Relaxed point defects in AcNiGa (P4/nmm)

Each is one defect in a periodic cell, named by the atoms that it adds and removes. Nearby atoms may have rearranged, and its site needn't be the most stable one. Unless it was free, the lattice is the bulk crystal's, which may come from another functional.

One interstitial H atom (Ac4Ga4HNi4), relaxed in r2SCAN with the lattice free:
13
Lattice="-4.4088 -4.3088 0.1214 -8.8182 -0.0006 0.2423 -21.841 -0.0018 -6.901" pbc="T T T"
Ga -25.125 -3.229 -5.828
Ga -29.616 -3.229 -5.704
Ac -18.452 -1.132 -4.751
Ac -22.861 -1.016 -4.63
H -18.515 -3.228 -3.296
Ac -11.814 -3.228 -2.076
Ac -16.365 -3.228 -1.927
Ga -5.175 -1.123 -0.984
Ga -9.584 -1.024 -0.863
Ni -2.906 -1.069 0.003
Ni -9.996 -3.228 0.136
Ni -7.315 -1.077 0.124
Ni -5.598 -3.227 0.151
